Relaxed structures from a DFT study of P on S's site in free-standing monolayer 2H-WS2

They can include metastable forms and reference structures, such as a clean host or a free molecule. Learned potentials proposed many of the starting structures, and made any amorphous part.

A slab (PS71W36, charge +1, net moment 2 μB), relaxed in HSE06:
108
Lattice="18.9535 0 0 -9.4768 16.4142 0 0 0 19" pbc="T T F"
S 3.173 1.81 7.946
S 6.321 1.82 7.94
S 9.477 1.825 7.936
S 12.632 1.819 7.939
S 15.78 1.811 7.945
S 4.738 4.562 7.94
S 7.9 4.558 7.936
S 11.054 4.559 7.936
S 14.217 4.562 7.94
S -3.161 7.3 7.94
S 0 7.308 7.941
S 3.161 7.3 7.94
S 6.316 7.294 7.937
S 9.477 7.298 7.935
S 12.638 7.294 7.937
S -4.737 10.034 7.937
S -1.577 10.032 7.938
S 1.577 10.033 7.938
S 4.738 10.034 7.936
S 7.899 10.029 7.936
S 11.054 10.03 7.936
S -6.31 12.761 7.939
S -3.158 12.764 7.938
S 0 12.769 7.937
S 3.158 12.763 7.936
S 6.31 12.762 7.938
S 9.478 12.77 7.94
S -7.885 15.498 7.945
S -4.731 15.5 7.942
S -1.575 15.498 7.937
S 1.574 15.499 7.936
S 4.732 15.5 7.942
S 7.884 15.496 7.944
S 0.001 1.828 7.951
S -1.572 4.572 7.95
S 1.571 4.573 7.95
W 9.476 0.001 9.497
W 1.598 2.74 9.512
W 4.746 2.736 9.498
W 7.899 2.734 9.496
W 11.056 2.735 9.496
W 14.207 2.736 9.498
W 17.356 2.737 9.511
W -3.159 5.48 9.499
W 0 5.497 9.509
W 3.16 5.479 9.499
W 6.321 5.47 9.496
W 9.476 5.474 9.495
W 12.633 5.469 9.496
W -4.74 8.213 9.497
W -1.582 8.212 9.5
W 1.583 8.213 9.5
W 4.74 8.213 9.497
W 7.896 8.205 9.495
W 11.058 8.206 9.495
W -3.156 10.942 9.498
W 0 10.948 9.498
W 3.157 10.942 9.497
W 6.319 10.939 9.496
W 9.476 10.944 9.496
W 12.635 10.939 9.497
W -7.887 13.672 9.498
W -4.734 13.676 9.499
W -1.579 13.676 9.497
W 1.58 13.677 9.497
W 4.733 13.675 9.498
W 7.888 13.671 9.497
W -6.305 16.405 9.507
W -3.149 16.41 9.499
W 3.149 16.409 9.498
W 6.308 16.406 9.505
W 9.475 16.4 9.506
P 0.001 1.829 11.023
S 3.183 1.814 11.063
S 6.324 1.821 11.057
S 9.478 1.826 11.056
S 12.629 1.82 11.056
S 15.77 1.814 11.063
S -1.581 4.578 11.061
S 1.581 4.58 11.061
S 4.742 4.564 11.057
S 7.901 4.559 11.055
S 11.052 4.559 11.055
S 14.212 4.563 11.056
S -3.164 7.303 11.059
S 0.001 7.317 11.065
S 3.164 7.302 11.058
S 6.318 7.295 11.055
S 9.477 7.297 11.054
S 12.636 7.294 11.055
S -4.738 10.033 11.058
S -1.578 10.035 11.058
S 1.578 10.036 11.058
S 4.739 10.034 11.057
S 7.9 10.028 11.055
S 11.053 10.029 11.055
S -6.31 12.758 11.058
S -3.157 12.763 11.058
S 0.001 12.769 11.057
S 3.157 12.763 11.058
S 6.31 12.759 11.057
S 9.477 12.766 11.055
S -7.885 15.489 11.06
S -4.724 15.496 11.061
S -1.573 15.498 11.058
S 1.573 15.499 11.058
S 4.726 15.496 11.06
S 7.885 15.487 11.06

A slab (PS71W36, charge +1), relaxed in rev-vdW-DF2:
108
Lattice="19.0394 0 0 -9.5197 16.4886 0 0 0 19" pbc="T T F"
S -0.011 1.826 7.887
S 3.176 1.834 7.896
S 6.356 1.827 7.897
S 9.517 1.83 7.904
S 12.69 1.833 7.905
S 15.871 1.825 7.914
S -1.589 4.6 7.885
S 1.589 4.583 7.898
S 4.754 4.577 7.905
S 7.932 4.583 7.903
S 11.107 4.577 7.902
S 14.271 4.579 7.897
S -3.171 7.333 7.9
S -0.001 7.332 7.901
S 3.173 7.339 7.899
S 6.348 7.326 7.903
S 9.515 7.325 7.901
S 12.691 7.332 7.898
S -4.76 10.076 7.897
S -1.583 10.084 7.897
S 1.591 10.078 7.903
S 4.756 10.074 7.905
S 7.93 10.078 7.902
S 11.109 10.072 7.896
S -6.341 12.823 7.897
S -3.165 12.823 7.896
S 0 12.824 7.903
S 3.173 12.828 7.907
S 6.345 12.822 7.904
S 9.514 12.817 7.895
S -7.918 15.561 7.882
S -4.757 15.57 7.898
S -1.582 15.575 7.901
S 1.591 15.57 7.907
S 4.752 15.568 7.906
S 7.929 15.581 7.913
W 0.042 -0.001 9.475
W 3.17 0.003 9.468
W 12.693 0.006 9.484
W 1.552 2.728 9.467
W 4.771 2.736 9.473
W 11.1 2.745 9.481
W 14.282 2.748 9.478
W -1.567 2.785 9.476
W 7.931 2.753 9.48
W 0 5.492 9.471
W 3.169 5.512 9.474
W 6.341 5.493 9.478
W 9.523 5.493 9.479
W 12.691 5.504 9.476
W 15.858 5.493 9.47
W -4.758 8.244 9.473
W 1.585 8.245 9.478
W 4.763 8.241 9.481
W 7.932 8.248 9.479
W 11.101 8.242 9.475
W -1.586 8.258 9.475
W -6.346 10.994 9.472
W -3.174 10.992 9.474
W 0.004 10.991 9.479
W 3.173 10.997 9.482
W 6.34 10.989 9.48
W 9.526 10.987 9.474
W -4.748 13.734 9.472
W -1.586 13.745 9.478
W 1.582 13.738 9.483
W 4.765 13.738 9.484
W 7.935 13.743 9.476
W 11.099 13.735 9.466
W -3.173 16.487 9.475
W 0.004 16.486 9.481
W 6.325 16.476 9.487
S 3.166 1.832 11.044
S 15.881 1.838 11.044
S 1.583 4.573 11.045
S 4.75 4.574 11.049
S -3.17 7.329 11.046
S -0.005 7.326 11.049
S -4.762 10.076 11.05
S -6.345 12.827 11.043
S 9.521 12.82 11.048
S -4.765 15.57 11.046
S 7.947 15.582 11.043
P -0.011 1.825 11.118
S 6.35 1.827 11.056
S 9.515 1.831 11.057
S 12.693 1.838 11.057
S -1.589 4.595 11.057
S 7.931 4.584 11.056
S 11.109 4.58 11.054
S 14.276 4.583 11.051
S 3.171 7.333 11.058
S 6.349 7.325 11.056
S 9.517 7.327 11.054
S 12.693 7.334 11.052
S -1.587 10.082 11.055
S 1.588 10.076 11.057
S 4.757 10.073 11.058
S 7.935 10.079 11.053
S 11.111 10.074 11.051
S -3.169 12.822 11.053
S -0.005 12.822 11.057
S 3.172 12.827 11.059
S 6.352 12.822 11.057
S -7.921 15.563 11.054
S -1.587 15.574 11.055
S 1.588 15.571 11.059
S 4.752 15.568 11.065

A slab (PS71W36, net moment 1 μB), relaxed in rev-vdW-DF2:
108
Lattice="19.0394 0 0 -9.5197 16.4886 0 0 0 19" pbc="T T F"
S 0 1.832 7.932
S 3.182 1.821 7.933
S 6.352 1.828 7.926
S 9.519 1.83 7.921
S 12.687 1.829 7.922
S 15.858 1.821 7.93
S -1.581 4.593 7.93
S 1.581 4.592 7.933
S 4.758 4.579 7.925
S 7.933 4.58 7.922
S 11.105 4.58 7.92
S 14.279 4.58 7.922
S -3.173 7.335 7.923
S 0 7.337 7.925
S 3.173 7.335 7.924
S 6.346 7.328 7.921
S 9.519 7.328 7.92
S 12.693 7.329 7.921
S -4.759 10.078 7.922
S -1.587 10.081 7.922
S 1.586 10.08 7.921
S 4.758 10.077 7.921
S 7.933 10.076 7.921
S 11.106 10.077 7.922
S -6.34 12.822 7.925
S -3.17 12.823 7.923
S -0.001 12.825 7.922
S 3.169 12.823 7.921
S 6.341 12.821 7.923
S 9.52 12.826 7.924
S -7.918 15.571 7.932
S -4.753 15.568 7.928
S -1.585 15.57 7.924
S 1.583 15.57 7.921
S 4.752 15.568 7.924
S 7.92 15.571 7.931
W 9.52 -0.001 9.498
W 4.768 2.745 9.499
W 7.936 2.748 9.498
W 11.103 2.748 9.496
W 14.272 2.745 9.495
W 1.591 2.75 9.51
W 17.446 2.752 9.508
W -3.175 5.504 9.495
W 0 5.513 9.505
W 3.173 5.505 9.498
W 6.346 5.496 9.497
W 9.519 5.496 9.496
W 12.692 5.496 9.495
W -4.761 8.247 9.497
W 4.761 8.247 9.497
W 7.933 8.244 9.496
W 11.106 8.244 9.496
W -1.588 8.252 9.499
W 1.587 8.252 9.499
W -6.345 10.99 9.498
W -3.172 10.993 9.499
W 0 10.995 9.498
W 3.172 10.993 9.497
W 6.344 10.99 9.497
W 9.519 10.993 9.497
W -7.926 13.735 9.498
W -4.754 13.736 9.502
W -1.585 13.739 9.5
W 1.585 13.739 9.498
W 4.754 13.736 9.498
W 7.926 13.736 9.496
W -6.333 16.481 9.508
W -3.167 16.485 9.502
W 3.166 16.486 9.498
W 6.331 16.48 9.504
W 9.521 16.482 9.509
P -0.002 1.832 11.072
S 3.187 1.828 11.076
S 6.354 1.83 11.075
S 9.52 1.832 11.074
S 12.686 1.83 11.071
S 15.851 1.827 11.073
S -1.59 4.595 11.073
S 1.588 4.595 11.075
S 4.76 4.581 11.072
S 7.934 4.581 11.072
S 11.106 4.581 11.071
S 14.278 4.581 11.069
S -3.176 7.335 11.072
S -0.001 7.344 11.077
S 3.175 7.336 11.073
S 6.347 7.329 11.072
S 9.519 7.328 11.071
S 12.692 7.328 11.071
S -4.76 10.076 11.074
S -1.587 10.081 11.075
S 1.587 10.082 11.075
S 4.759 10.077 11.073
S 7.933 10.076 11.071
S 11.105 10.075 11.072
S -6.342 12.819 11.074
S -3.169 12.821 11.077
S 0.001 12.824 11.075
S 3.169 12.822 11.074
S 6.341 12.819 11.072
S 9.519 12.824 11.071
S -7.922 15.563 11.075
S -4.747 15.565 11.08
S -1.582 15.57 11.076
S 1.583 15.57 11.074
S 4.746 15.565 11.076
S 7.921 15.564 11.073

A slab (PS71W36, charge -1), relaxed in rev-vdW-DF2:
108
Lattice="19.0394 0 0 -9.5197 16.4886 0 0 0 19" pbc="T T F"
S 0 1.832 7.883
S 3.177 1.824 7.893
S 6.348 1.828 7.897
S 9.52 1.83 7.9
S 12.691 1.828 7.898
S 15.862 1.824 7.893
S -1.581 4.588 7.893
S 1.581 4.588 7.894
S 4.758 4.579 7.896
S 7.932 4.578 7.9
S 11.106 4.578 7.9
S 14.281 4.579 7.896
S -3.171 7.331 7.897
S 0 7.333 7.897
S 3.171 7.332 7.898
S 6.345 7.329 7.9
S 9.519 7.328 7.9
S 12.694 7.329 7.899
S -4.758 10.077 7.899
S -1.585 10.079 7.9
S 1.586 10.079 7.9
S 4.758 10.077 7.9
S 7.932 10.078 7.9
S 11.107 10.078 7.899
S -6.342 12.824 7.897
S -3.171 12.824 7.9
S 0 12.825 7.901
S 3.171 12.824 7.9
S 6.342 12.825 7.897
S 9.52 12.826 7.895
S -7.924 15.574 7.893
S -4.756 15.57 7.896
S -1.585 15.571 7.9
S 1.585 15.571 7.9
S 4.756 15.57 7.897
S 7.923 15.574 7.893
W 0 0.012 9.466
W -1.576 2.742 9.466
W 1.576 2.742 9.466
W 4.759 2.745 9.468
W 7.932 2.745 9.474
W 11.107 2.745 9.474
W 14.28 2.745 9.468
W -3.171 5.497 9.468
W -0.001 5.502 9.47
W 3.17 5.497 9.468
W 6.344 5.495 9.472
W 9.519 5.495 9.474
W 12.695 5.495 9.472
W -4.758 8.245 9.474
W -1.585 8.247 9.474
W 1.585 8.247 9.474
W 4.757 8.245 9.474
W 7.932 8.245 9.474
W 11.107 8.245 9.474
W -6.344 10.994 9.474
W -3.172 10.993 9.475
W 0 10.994 9.476
W 3.172 10.993 9.476
W 6.345 10.994 9.474
W 9.52 10.995 9.472
W -7.93 13.743 9.467
W -4.757 13.74 9.473
W -1.585 13.74 9.476
W 1.586 13.74 9.476
W 4.757 13.74 9.474
W 7.931 13.743 9.468
W -6.342 16.486 9.47
W -3.172 16.486 9.474
W 0 16.487 9.476
W 3.172 16.486 9.474
W 6.342 16.486 9.47
S 3.162 1.832 11.042
S 6.342 1.831 11.047
S 9.52 1.831 11.05
S 12.697 1.831 11.048
S 15.878 1.833 11.042
S -1.582 4.57 11.042
S 1.581 4.57 11.042
S 4.753 4.577 11.043
S 7.931 4.579 11.048
S 11.108 4.579 11.048
S 14.285 4.577 11.043
S -3.17 7.325 11.047
S 0 7.329 11.049
S 3.17 7.325 11.047
S 6.344 7.327 11.048
S 9.52 7.328 11.048
S 12.695 7.327 11.047
S -4.759 10.077 11.049
S 4.759 10.077 11.05
S 7.933 10.079 11.048
S 11.106 10.079 11.047
S -6.348 12.829 11.047
S 6.348 12.829 11.048
S 9.52 12.832 11.043
S -7.939 15.582 11.041
S -4.76 15.573 11.048
S 4.76 15.572 11.049
S 7.94 15.582 11.042
P -0.001 1.832 11.117
S -1.586 10.077 11.051
S 1.586 10.077 11.051
S -3.173 12.825 11.05
S 0 12.824 11.052
S 3.173 12.825 11.051
S -1.587 15.572 11.051
S 1.586 15.572 11.051
